Relaxed crystal structures

ErCl3 (C2/m), relaxed in r2SCAN:
{"group": "C2/m", "cell": {"a": 6.818, "b": 11.779, "c": 6.572, "beta": 109.65}, "sites": [["Er", "4g", 0, 0.1665, 0], ["Cl", "4i", 0.2085, 0, 0.2395], ["Cl", "8j", 0.2409, 0.1825, 0.7642]]}

ErCl3 (Cmcm), relaxed in r2SCAN:
{"group": "Cmcm", "cell": {"a": 3.726, "b": 12.331, "c": 8.504}, "sites": [["Er", "4c", 0, 0.2428, 0.25], ["Cl", "4c", 0, 0.5935, 0.25], ["Cl", "8f", 0, 0.1523, 0.5686]]}

ErCl3 (P63/m), relaxed in r2SCAN:
{"group": "P6_3/m", "cell": {"a": 7.976, "c": 3.694}, "sites": [["Er", "2c", "1/3", "2/3", 0.25], ["Cl", "6h", 0.4077, 0.2952, 0.25]]}

ErCl3 (Pnma), relaxed in r2SCAN:
{"group": "Pnma", "cell": {"a": 6.714, "b": 9.612, "c": 6.041}, "sites": [["Er", "4c", 0.377, 0.25, 0.0631], ["Cl", "4c", 0.5473, 0.25, 0.6728], ["Cl", "8d", 0.1611, 0.078, 0.3135]]}

ErCl3 (R-3c), relaxed in r2SCAN:
{"group": "R-3c", "cell": {"a": 6.511, "c": 18.039}, "sites": [["Er", "6b", 0, 0, 0], ["Cl", "18e", 0.3428, 0, 0.25]]}

SmErCl6 (P-6), relaxed in r2SCAN:
{"group": "P-6", "cell": {"a": 7.467, "c": 4.016}, "sites": [["Er", "1c", "1/3", "2/3", 0], ["Sm", "1f", "2/3", "1/3", 0.5], ["Cl", "3j", 0.3871, 0.3006, 0], ["Cl", "3k", 0.6011, 0.6967, 0.5]]}

SmErCl6 (P-3), relaxed in r2SCAN:
{"group": "P-3", "cell": {"a": 7.485, "c": 8.018}, "sites": [["Er", "2d", "1/3", "2/3", 0.1224], ["Sm", "2d", "1/3", "2/3", 0.6269], ["Cl", "6g", 0.3936, 0.3018, 0.1184], ["Cl", "6g", 0.394, 0.3015, 0.6319]]}

TbErCl6 (P-3), relaxed in r2SCAN:
{"group": "P-3", "cell": {"a": 7.57, "c": 7.784}, "sites": [["Er", "2d", "1/3", "2/3", 0.124], ["Tb", "2d", "1/3", "2/3", 0.6259], ["Cl", "6g", 0.3968, 0.2997, 0.1218], ["Cl", "6g", 0.3971, 0.3006, 0.6282]]}

ErYCl6 (P-3), relaxed in r2SCAN:
{"group": "P-3", "cell": {"a": 7.661, "c": 7.686}, "sites": [["Er", "2d", "1/3", "2/3", 0.1242], ["Y", "2d", "1/3", "2/3", 0.6257], ["Cl", "6g", 0.3992, 0.2987, 0.1221], ["Cl", "6g", 0.3995, 0.2994, 0.6278]]}
